Relaxed structures from a DFT study of these cases:
- Al on Ga's site with added H near the interface of amorphous HfO2 on amorphous InGaZnO4
- Al on Ga's site near the interface of amorphous HfO2 on amorphous InGaZnO4

They can include metastable forms and reference structures, such as a clean host or a free molecule. Learned potentials proposed many of the starting structures, and made any amorphous part.

A periodic cell (Ga20HHf40In20O160Zn20, charge -1), relaxed in r2SCAN:
261
Lattice="11 0 0 0 11 0 0 0 26.3517" pbc="T T T"
O 7.908 1.064 0.046
O 6.067 8.365 0.083
In 1.748 9.295 0.243
O 5.216 0.06 0.44
O 4.401 5.66 0.407
O 3.463 8.233 0.642
Ga 0.846 4.296 0.737
O 10.353 5.537 0.804
In 9.592 2.084 0.947
Zn 5.264 1.997 1.012
O 0.236 7.915 1.117
Zn 6.974 7.421 1.549
O 7.607 9.772 1.51
O 7.179 5.362 1.689
In 4.91 9.528 1.797
In 1.885 1.021 1.919
In 9.69 9.512 1.862
O 0.774 10.244 1.862
O 0.734 2.819 2.012
O 1.853 5.348 1.969
Zn 7.302 0.573 2.123
O 3.658 2.144 2.185
Ga 9.012 5.471 2.177
In 3.668 6.551 2.167
O 8.771 7.419 2.245
O 6.608 2.353 2.417
Ga 0.704 6.771 2.491
O 9.299 0.735 2.612
O 9.221 3.624 2.64
O 5.372 7.694 2.765
O 3.267 10.431 2.769
Zn 2.958 3.758 2.914
Zn 6.255 4.151 2.985
O 2.058 7.806 3.12
O 5.857 10.788 3.415
O 4.54 4.863 3.486
O 10.459 5.933 3.563
Ga 1.747 9.601 3.575
Zn 4.276 0.925 3.689
In 0.05 3.825 3.893
O 10.277 9.198 3.924
Zn 8.272 2.39 3.964
O 1.282 0.527 4.075
O 7.654 5.928 4.52
In 9.116 7.519 4.529
In 10.219 0.238 4.589
O 1.999 3.977 4.583
In 5.773 7.104 4.733
Ga 6.814 10.3 4.88
O 3.669 6.788 5.006
O 7.268 8.568 5.021
O 10.184 2.318 5.065
O 6.835 3.244 5.058
O 8.156 0.574 5.225
O 3.758 1.741 5.362
O 2.138 9.423 5.431
In 3.636 4.773 5.584
H 10.387 4.527 5.735
Ga 7.294 4.795 5.931
In 2.022 0.638 6.078
Zn 5.443 2.146 6.055
Ga 3.004 7.994 6.175
O 5.952 0.068 6.341
O 5.646 5.56 6.344
O 9.954 7.433 6.486
O 0.005 10.682 6.512
Ga 10.585 3.219 6.802
O 4.746 8.464 6.767
Zn 0.372 8.767 6.835
Ga 7.738 0.986 7.058
O 1.808 7.443 7.448
O 0.967 2.009 7.508
O 8.295 4.954 7.469
Ga 4.853 10.143 7.499
O 3.245 4.532 7.614
O 6.455 2.247 7.704
O 9.18 2.227 7.665
Ga 9.8 6.076 7.682
Zn 5.574 6.954 7.725
O 3.125 10.754 7.714
O 0.015 4.693 8.004
O 8.468 10.645 8.094
Zn 1.708 5.63 8.192
In 10.415 0.499 8.385
O 7.186 7.316 8.707
In 7.834 3.457 8.92
O 0.56 9.596 8.876
Zn 1.964 2.385 9.102
O 5.731 10.432 9.068
Ga 4.208 4.562 9.275
O 4.513 6.47 9.273
In 7.55 9.234 9.271
Ga 2.346 10.039 9.259
Zn 5.497 1.43 9.435
O 10.143 6.839 9.409
O 3.907 2.708 9.535
O 6.088 4.49 10.021
O 3.617 8.942 9.999
Ga 10.851 8.45 10.147
O 2.416 5.451 10.172
O 2.125 0.531 10.255
O 7.191 1.959 10.268
O 10.102 1.03 10.369
In 6.325 6.617 10.555
Ga 3.15 7.187 10.559
O 8.928 4.03 10.659
O 9.225 9.188 10.671
Ga 9.606 5.743 10.8
O 1.337 2.816 10.927
O 1.373 7.952 11.093
O 6.463 8.796 11.11
Ga 4.909 9.886 11.085
In 8.348 0.648 11.341
O 5.039 0.711 11.299
Zn 0.636 0.664 11.533
In 3.362 1.873 11.534
Zn 6.806 3.376 11.682
Ga 1.696 4.453 11.656
O 8.159 6.49 11.658
O 10.977 5.248 11.915
O 4.547 6.776 11.905
O 3.479 3.929 12.175
In 9.857 3.26 12.45
O 0.279 9.991 12.542
In 8.529 8.488 12.584
O 4.197 9.444 12.76
O 7.94 2.183 12.878
Ga 4.472 5.235 12.883
Ga 1.048 8.363 12.966
O 8.024 10.542 13.029
O 6.196 4.545 13.149
O 10.781 1.585 13.186
O 2.637 1.045 13.308
O 1.995 6.714 13.444
O 10.372 7.531 13.372
Zn 5.476 8.253 13.441
O 1.154 3.947 13.593
Zn 7.743 5.826 13.719
O 7.178 7.656 13.883
Zn 10.293 10.748 13.949
O 9.372 4.633 13.993
Hf 0.203 5.761 14.127
Zn 3.276 10.356 14.139
Hf 1.438 2.15 14.453
Hf 7.423 0.987 14.603
O 4.255 5.532 14.716
O 1.841 8.882 14.731
O 5.657 2.27 15.054
Hf 2.982 7.15 15.254
O 4.693 8.239 15.3
Hf 5.668 4.249 15.388
O 8.979 10.9 15.369
O 0.68 0.339 15.505
O 8.434 2.375 15.708
O 7.334 5.229 15.693
O 6.098 10.846 15.717
O 2.885 2.64 15.837
O 1.639 5.675 15.822
O 0.093 2.809 15.923
O 10.191 6.039 15.919
O 3.355 10.758 16.045
Hf 9.192 4.281 16.188
Hf 4.536 1.279 16.516
Hf 10.005 1.173 16.561
Hf 5.842 9.045 16.745
Hf 1.311 9.757 16.705
O 7.521 8.058 16.915
O 2.404 7.87 17.126
O 10.811 8.276 17.122
O 5.374 4.263 17.321
Hf 0.605 6.429 17.444
Hf 1.773 3.364 17.473
O 10.892 4.35 17.645
O 10.494 10.619 17.804
O 5.093 7.405 17.881
O 5.863 1.471 18.033
O 8.311 4.612 17.953
Hf 6.754 6.11 18.12
Hf 9.044 8.759 18.127
O 9.331 1.982 18.292
O 3.476 2.28 18.257
O 2.263 10.279 18.338
O 2.12 5.153 18.546
O 5.115 9.919 18.504
O 7.969 10.41 18.547
O 1.029 1.997 18.655
Hf 3.552 8.504 18.994
Hf 5.231 3.217 19.147
O 8.125 7.183 19.183
Hf 9.839 3.772 19.292
O 10.593 6.139 19.309
Hf 9.681 0.418 19.635
Hf 6.321 0.249 19.739
Hf 2.563 0.849 19.678
O 5.84 5.296 19.67
O 1.667 7.777 19.674
O 9.985 8.96 19.956
O 6.853 2.507 20.168
O 4.566 1.27 20.365
Hf 1.391 5.771 20.368
O 8.634 4.769 20.512
O 0.527 0.168 20.599
O 4.27 7.592 20.633
O 3.007 9.926 20.602
O 9.707 2.2 20.75
O 0.426 4.042 20.721
O 4.166 3.827 20.774
O 8.118 0.166 20.916
Hf 9.262 6.669 20.9
Hf 0.796 9.124 21.032
O 2.273 1.998 21.384
O 5.995 9.913 21.428
Hf 4.682 5.717 21.569
Hf 7.562 3.536 21.744
O 0.163 7.018 21.739
Hf 0.383 2.244 21.883
O 7.926 7.815 21.852
O 2.558 5.933 21.974
Hf 4.19 9.222 22.241
Hf 4.137 2.33 22.312
O 6.518 5.198 22.258
Hf 7.913 9.766 22.387
O 2.086 8.683 22.59
O 10.09 9.537 22.556
O 4.038 0.222 22.83
O 8.951 5.591 22.84
O 6.177 2.427 22.873
O 5.086 7.374 23.067
O 8.759 2.853 23.239
O 4.152 4.277 23.194
O 0.607 0.801 23.443
Hf 1.534 6.956 23.445
O 0.429 3.391 23.528
Hf 7.259 6.708 23.554
O 8.532 0.094 24.008
O 7.251 8.758 24.098
O 3.271 2.119 24.292
Hf 9.69 4.41 24.354
Hf 10.412 10.389 24.375
O 6.136 0.306 24.547
O 3.984 9.257 24.488
Hf 7.344 1.982 24.567
O 0.094 6.011 24.57
O 2.95 6.316 24.692
Hf 4.141 0.232 24.864
O 5.9 5.827 24.86
O 0.629 8.609 24.882
Hf 1.203 2.03 25.005
Hf 3.972 4.309 25.161
O 8.496 6.375 25.225
Hf 4.588 7.397 25.285
O 8.181 3.648 25.535
O 5.545 3.044 25.739
Hf 7.274 10.021 25.783
O 10.83 0.743 25.927
O 10.714 3.272 25.924
Hf 10.164 7.253 25.862
O 9.31 9.235 25.905
O 2.229 3.668 26.005
O 2.402 0.367 26.104
Zn 6.761 4.773 26.26

A periodic cell (Ga20HHf40In20O160Zn20, charge -1), relaxed in r2SCAN:
261
Lattice="11 0 0 0 11 0 0 0 26.3517" pbc="T T T"
O 7.861 1.06 0.046
O 6.055 8.397 0.093
In 1.724 9.312 0.246
O 5.178 0.085 0.447
O 4.392 5.711 0.419
Ga 0.855 4.364 0.693
O 3.449 8.279 0.662
O 10.338 5.589 0.806
In 9.508 2.175 0.884
Zn 5.26 2.019 1.003
O 0.203 7.955 1.126
O 7.602 9.797 1.53
Zn 6.971 7.5 1.585
O 7.175 5.434 1.682
In 4.85 9.588 1.828
O 0.751 10.294 1.838
In 1.877 1.052 1.916
O 1.846 5.45 1.876
In 9.689 9.578 1.856
O 0.799 2.886 1.986
Zn 7.294 0.608 2.122
O 3.664 2.169 2.179
Ga 9.005 5.519 2.182
In 3.65 6.618 2.192
O 8.776 7.468 2.281
O 6.648 2.426 2.358
Ga 0.678 6.799 2.501
O 9.29 0.814 2.599
O 9.231 3.665 2.552
Zn 2.955 3.824 2.806
O 5.36 7.765 2.779
O 3.209 10.467 2.839
Zn 6.215 4.21 2.928
O 2.004 7.864 3.143
O 4.527 4.915 3.438
O 5.829 10.872 3.404
O 10.447 5.927 3.595
Ga 1.626 9.651 3.608
Zn 4.218 0.969 3.728
In 0.083 3.823 3.805
Zn 8.191 2.527 3.902
O 10.303 9.286 3.922
O 1.206 0.6 4.076
O 1.99 4.241 4.422
O 7.659 5.984 4.523
In 9.106 7.598 4.506
In 10.163 0.376 4.578
In 5.771 7.166 4.745
Ga 6.789 10.363 4.862
O 6.734 3.306 5.014
O 3.669 6.825 4.971
O 7.262 8.638 4.999
O 9.921 2.686 5.08
O 8.134 0.635 5.214
O 3.726 1.827 5.374
In 3.648 4.785 5.529
O 2.023 9.446 5.478
H 1.17 2.602 5.878
Ga 7.263 4.822 5.901
In 1.938 0.772 6.147
Zn 5.424 2.174 6.068
Ga 2.964 8.009 6.141
O 5.924 0.1 6.328
O 5.63 5.606 6.321
O 9.943 7.504 6.452
O 10.905 10.802 6.498
O 4.712 8.492 6.739
Zn 0.372 8.854 6.739
Ga 10.805 2.93 6.836
Ga 7.765 1.006 7.052
O 0.088 4.699 7.404
O 8.319 4.945 7.404
O 1.799 7.412 7.422
Ga 9.822 6.055 7.54
Ga 4.827 10.168 7.478
O 3.294 4.453 7.568
O 9.214 2.179 7.683
O 6.475 2.257 7.688
Zn 5.516 6.977 7.715
O 3.106 10.789 7.721
O 0.885 1.763 7.999
Zn 1.743 5.566 8.06
O 8.419 10.622 8.094
In 10.343 0.4 8.531
O 7.151 7.294 8.677
O 0.586 9.557 8.846
In 7.857 3.455 8.876
O 5.702 10.421 9.06
O 4.486 6.422 9.245
Zn 2.062 2.228 9.328
Ga 4.205 4.513 9.255
O 10.272 6.641 9.306
In 7.535 9.198 9.255
Ga 2.364 10.023 9.266
Zn 5.51 1.396 9.436
O 3.953 2.66 9.615
O 6.109 4.478 9.984
Ga 10.9 8.303 10.034
O 3.628 8.888 9.978
O 2.405 5.34 10.125
O 7.179 1.983 10.249
O 2.236 0.4 10.44
O 10.022 0.94 10.522
In 6.328 6.585 10.531
Ga 3.139 7.117 10.514
O 9.006 3.959 10.593
O 9.275 9.003 10.576
Ga 9.647 5.675 10.769
O 1.349 2.69 11.1
O 1.383 7.873 11.061
O 6.485 8.773 11.094
Ga 4.901 9.831 11.085
O 5.152 0.649 11.361
In 8.195 0.629 11.383
Zn 0.637 0.606 11.587
O 8.189 6.42 11.598
In 3.471 1.798 11.671
Zn 6.796 3.379 11.661
Ga 1.731 4.382 11.679
O 0.009 5.178 11.904
O 4.545 6.734 11.859
O 3.522 3.89 12.183
In 9.878 3.177 12.411
In 8.584 8.427 12.527
O 0.282 9.938 12.583
O 4.212 9.389 12.768
O 7.91 2.16 12.892
Ga 4.486 5.227 12.88
Ga 1.057 8.311 12.948
O 6.207 4.527 13.134
O 8.07 10.476 13.055
O 10.781 1.546 13.264
O 10.389 7.464 13.342
O 2.712 1.004 13.419
O 2.015 6.687 13.443
Zn 5.522 8.239 13.457
O 1.207 3.925 13.625
Zn 7.783 5.769 13.685
O 7.218 7.599 13.82
O 9.403 4.568 13.969
Zn 10.258 10.698 13.96
Hf 0.222 5.709 14.119
Zn 3.302 10.278 14.181
Hf 1.438 2.119 14.474
Hf 7.429 0.969 14.631
O 4.27 5.519 14.71
O 1.848 8.845 14.745
O 5.662 2.257 15.067
Hf 2.988 7.128 15.264
O 4.71 8.216 15.303
Hf 5.68 4.235 15.389
O 8.976 10.877 15.406
O 0.688 0.31 15.542
O 8.444 2.353 15.723
O 7.356 5.195 15.656
O 6.097 10.833 15.723
O 1.649 5.655 15.831
O 2.889 2.618 15.865
O 10.198 6.013 15.899
O 0.114 2.791 15.951
O 3.381 10.704 16.087
Hf 9.193 4.264 16.185
Hf 4.521 1.267 16.522
Hf 10.017 1.154 16.58
Hf 1.309 9.727 16.718
Hf 5.825 9.045 16.764
O 7.508 8.066 16.917
O 2.402 7.85 17.139
O 10.798 8.261 17.126
O 5.389 4.277 17.325
Hf 0.595 6.413 17.44
Hf 1.763 3.354 17.483
O 10.882 4.346 17.651
O 10.474 10.601 17.836
O 8.305 4.62 17.948
O 5.082 7.404 17.897
O 5.846 1.469 18.035
Hf 6.74 6.11 18.139
Hf 9.034 8.763 18.132
O 9.33 1.987 18.301
O 3.467 2.28 18.274
O 2.242 10.265 18.357
O 5.104 9.916 18.528
O 2.109 5.15 18.554
O 7.955 10.411 18.565
O 1.022 1.98 18.66
Hf 3.539 8.501 19.008
Hf 5.217 3.218 19.149
O 8.109 7.188 19.186
Hf 9.821 3.789 19.299
O 10.583 6.134 19.313
Hf 9.659 0.432 19.646
Hf 6.304 0.249 19.749
Hf 2.552 0.845 19.684
O 5.831 5.297 19.686
O 1.658 7.778 19.686
O 9.968 8.924 19.975
O 6.841 2.512 20.16
O 4.557 1.272 20.373
Hf 1.38 5.774 20.372
O 8.62 4.789 20.523
O 0.502 0.171 20.611
O 4.259 7.593 20.648
O 2.993 9.927 20.613
O 0.419 4.04 20.716
O 9.679 2.217 20.766
O 4.157 3.831 20.781
O 8.101 0.178 20.927
Hf 9.255 6.699 20.903
Hf 0.783 9.126 21.039
O 2.262 2 21.381
O 5.979 9.921 21.439
Hf 4.67 5.719 21.582
Hf 7.543 3.544 21.736
O 0.157 7.026 21.747
Hf 0.373 2.249 21.876
O 7.901 7.831 21.851
O 2.545 5.935 21.982
Hf 4.122 2.334 22.316
O 6.51 5.204 22.27
Hf 4.177 9.226 22.251
Hf 7.896 9.78 22.396
O 2.072 8.692 22.598
O 10.068 9.551 22.566
O 4.021 0.224 22.831
O 8.952 5.632 22.846
O 6.157 2.426 22.864
O 5.083 7.384 23.079
O 4.147 4.29 23.202
O 8.711 2.898 23.262
O 0.6 0.817 23.445
O 0.402 3.406 23.515
Hf 1.528 6.965 23.451
Hf 7.247 6.726 23.551
O 8.509 0.12 24.005
O 7.245 8.768 24.108
O 3.258 2.12 24.286
Hf 9.68 4.434 24.355
Hf 10.39 10.421 24.377
O 3.96 9.264 24.496
O 6.11 0.312 24.551
Hf 7.301 1.998 24.574
O 0.088 6.03 24.584
O 2.949 6.339 24.696
Hf 4.113 0.241 24.864
O 5.892 5.836 24.867
O 0.608 8.635 24.886
Hf 1.194 2.058 25.002
Hf 3.991 4.347 25.169
O 8.482 6.366 25.234
Hf 4.584 7.417 25.308
O 8.219 3.619 25.606
O 5.559 3.063 25.724
Hf 7.253 10.034 25.792
O 10.781 0.805 25.912
O 10.736 3.329 25.914
Hf 10.148 7.282 25.864
O 9.288 9.262 25.908
O 2.247 3.694 25.989
O 2.371 0.39 26.101
Zn 6.815 4.821 26.25

A periodic cell (Ga20HHf40In20O160Zn20, charge -1), relaxed in r2SCAN:
261
Lattice="11 0 0 0 11 0 0 0 26.3517" pbc="T T T"
O 7.917 1.051 0.03
O 6.083 8.391 0.081
In 1.75 9.306 0.223
O 5.199 0.088 0.443
O 4.394 5.723 0.367
O 3.473 8.268 0.636
Ga 0.872 4.324 0.694
O 10.377 5.573 0.845
In 9.579 2.144 0.907
Zn 5.252 2.027 1.016
O 0.269 7.931 1.093
O 7.64 9.794 1.507
Zn 7.003 7.507 1.595
O 7.221 5.441 1.669
In 4.864 9.578 1.81
In 9.711 9.564 1.844
O 0.751 10.28 1.816
In 1.903 1.02 1.923
O 0.741 2.796 1.928
O 1.86 5.347 1.945
Zn 7.295 0.607 2.072
O 3.683 2.119 2.229
Ga 9.025 5.518 2.227
In 3.677 6.606 2.158
O 8.836 7.481 2.24
O 6.678 2.433 2.317
Ga 0.7 6.757 2.462
O 9.291 0.824 2.626
O 9.268 3.659 2.626
O 5.385 7.775 2.779
O 3.197 10.408 2.816
Zn 2.996 3.785 2.867
Zn 6.265 4.215 2.925
O 2.032 7.811 3.116
O 4.548 4.949 3.269
O 5.865 10.86 3.377
O 10.487 5.94 3.615
Ga 1.601 9.586 3.578
Zn 4.221 0.881 3.754
In 0.145 3.832 3.77
Zn 8.192 2.472 3.863
O 10.373 9.287 3.912
O 1.217 0.57 4.087
O 7.725 6.021 4.46
In 9.158 7.615 4.493
In 10.188 0.379 4.591
O 2.029 3.95 4.552
In 5.801 7.253 4.766
Ga 6.846 10.407 4.836
O 7.342 8.685 4.939
O 6.849 3.361 4.974
O 3.684 6.742 4.991
O 8.175 0.72 5.201
O 10.223 2.64 5.194
In 3.863 4.684 5.438
O 3.817 1.31 5.54
O 1.994 9.344 5.455
Ga 7.323 4.888 5.86
In 1.976 0.548 6.112
Zn 5.23 2.53 6.085
Ga 2.978 7.939 6.141
O 5.776 5.779 6.342
O 6.078 0.004 6.395
O 9.924 7.532 6.48
O 10.931 10.761 6.519
O 4.711 8.495 6.725
Zn 0.387 8.811 6.783
Ga 10.618 3.078 6.943
Ga 7.648 1.001 7.051
O 8.346 4.919 7.409
Ga 4.815 10.199 7.437
O 0.071 4.786 7.468
O 1.828 7.475 7.499
O 1.005 1.97 7.628
H 2.913 3.654 7.567
Ga 9.755 6.121 7.597
O 9.165 2.192 7.749
O 6.401 2.293 7.679
O 3.194 4.563 7.752
Zn 5.51 7.016 7.786
O 3.068 10.692 7.769
O 8.404 10.662 8.117
Zn 1.627 5.718 8.244
In 10.338 0.427 8.45
O 7.173 7.29 8.743
In 7.766 3.473 8.896
O 0.537 9.572 8.87
O 5.652 10.416 9.071
Zn 1.917 2.163 9.274
O 4.473 6.423 9.32
In 7.499 9.23 9.254
Ga 2.332 9.96 9.297
Zn 5.472 1.407 9.409
O 10.268 6.69 9.352
Ga 4.155 4.532 9.528
O 3.865 2.657 9.554
O 6.057 4.476 10.117
Ga 10.848 8.371 10.098
O 3.614 8.896 10.054
O 2.353 5.433 10.214
O 7.153 1.965 10.253
O 2.138 0.427 10.365
O 10.071 0.977 10.438
O 8.988 3.985 10.566
In 6.323 6.617 10.592
Ga 3.13 7.168 10.619
O 9.223 9.067 10.619
Ga 9.614 5.697 10.786
O 1.333 2.742 11.037
O 1.35 7.939 11.1
O 6.469 8.799 11.119
Ga 4.906 9.878 11.089
In 8.258 0.632 11.335
O 5.088 0.703 11.339
Zn 0.607 0.608 11.6
In 3.395 1.82 11.61
O 8.179 6.443 11.647
Zn 6.728 3.328 11.709
Ga 1.692 4.407 11.715
O 10.959 5.185 11.935
O 4.545 6.767 11.94
O 3.56 3.943 12.051
In 9.81 3.216 12.418
In 8.557 8.458 12.564
O 0.223 9.953 12.587
O 4.215 9.446 12.777
O 7.894 2.162 12.875
Ga 4.479 5.225 12.915
Ga 1.024 8.339 12.985
O 8.066 10.518 13.038
O 10.753 1.583 13.228
O 6.197 4.529 13.184
O 2.64 1.021 13.362
O 1.992 6.695 13.442
O 10.367 7.48 13.382
Zn 5.494 8.255 13.457
O 1.245 3.944 13.611
Zn 7.763 5.8 13.734
O 7.194 7.63 13.854
O 9.382 4.583 13.996
Zn 10.222 10.735 13.964
Hf 0.2 5.724 14.137
Zn 3.281 10.319 14.167
Hf 1.411 2.129 14.476
Hf 7.399 0.972 14.622
O 4.233 5.49 14.737
O 1.836 8.861 14.734
O 5.636 2.256 15.063
Hf 2.973 7.133 15.261
O 4.694 8.209 15.302
Hf 5.675 4.232 15.405
O 8.937 10.879 15.409
O 0.656 0.323 15.518
O 8.408 2.36 15.714
O 7.339 5.219 15.7
O 6.07 10.828 15.709
O 1.63 5.663 15.828
O 2.864 2.612 15.856
O 0.066 2.805 15.925
O 10.182 6.018 15.919
O 3.338 10.728 16.066
Hf 9.191 4.26 16.201
Hf 4.512 1.262 16.526
Hf 9.987 1.157 16.572
Hf 1.301 9.745 16.713
Hf 5.832 9.03 16.755
O 7.514 8.053 16.91
O 2.397 7.858 17.127
O 10.8 8.265 17.118
O 5.373 4.262 17.332
Hf 0.596 6.421 17.45
Hf 1.767 3.358 17.487
O 10.889 4.343 17.652
O 10.485 10.608 17.811
O 5.09 7.397 17.887
O 5.852 1.464 18.024
O 8.308 4.6 17.962
Hf 6.755 6.101 18.128
Hf 9.036 8.757 18.125
O 9.327 1.977 18.297
O 3.469 2.275 18.265
O 2.244 10.268 18.348
O 2.119 5.151 18.547
O 5.104 9.916 18.502
O 7.959 10.405 18.544
O 1.021 1.987 18.659
Hf 3.547 8.498 19.001
Hf 5.225 3.209 19.15
O 8.126 7.178 19.178
Hf 9.837 3.768 19.302
O 10.59 6.135 19.309
Hf 9.68 0.411 19.641
Hf 6.318 0.245 19.738
Hf 2.562 0.839 19.682
O 5.846 5.289 19.678
O 1.663 7.773 19.67
O 9.981 8.963 19.951
O 6.852 2.494 20.155
O 4.567 1.267 20.361
Hf 1.393 5.77 20.372
O 8.636 4.766 20.522
O 0.528 0.167 20.6
O 4.268 7.587 20.633
O 3.012 9.923 20.598
O 0.43 4.038 20.712
O 9.702 2.197 20.758
O 4.167 3.826 20.775
O 8.115 0.169 20.911
Hf 9.265 6.672 20.902
Hf 0.794 9.123 21.032
O 2.279 1.998 21.374
O 5.996 9.913 21.42
Hf 4.686 5.716 21.576
Hf 7.55 3.526 21.734
O 0.167 7.023 21.734
O 7.921 7.822 21.835
Hf 0.39 2.24 21.874
O 2.56 5.934 21.972
Hf 4.193 9.222 22.243
Hf 4.137 2.328 22.312
O 6.529 5.196 22.258
Hf 7.915 9.77 22.38
O 10.092 9.544 22.542
O 2.09 8.688 22.582
O 4.047 0.22 22.82
O 8.974 5.627 22.833
O 6.17 2.418 22.863
O 5.106 7.379 23.061
O 8.73 2.883 23.25
O 4.164 4.285 23.192
O 0.621 0.806 23.431
Hf 1.536 6.966 23.449
O 0.425 3.397 23.506
Hf 7.271 6.714 23.542
O 8.533 0.1 23.989
O 7.269 8.754 24.093
O 3.272 2.109 24.272
Hf 9.694 4.422 24.347
Hf 10.412 10.405 24.362
O 6.138 0.303 24.548
O 3.982 9.263 24.48
Hf 7.324 1.995 24.579
O 0.106 6.015 24.585
O 2.967 6.343 24.667
O 5.921 5.828 24.849
Hf 4.139 0.237 24.858
O 0.627 8.617 24.864
Hf 1.213 2.045 24.992
Hf 4.009 4.343 25.161
O 8.509 6.344 25.225
Hf 4.61 7.41 25.29
O 8.224 3.623 25.582
O 5.565 3.052 25.721
Hf 7.285 10.021 25.775
O 10.809 0.782 25.893
O 10.741 3.319 25.892
Hf 10.169 7.263 25.867
O 9.318 9.241 25.888
O 2.264 3.682 25.981
O 2.397 0.378 26.092
Zn 6.843 4.83 26.245
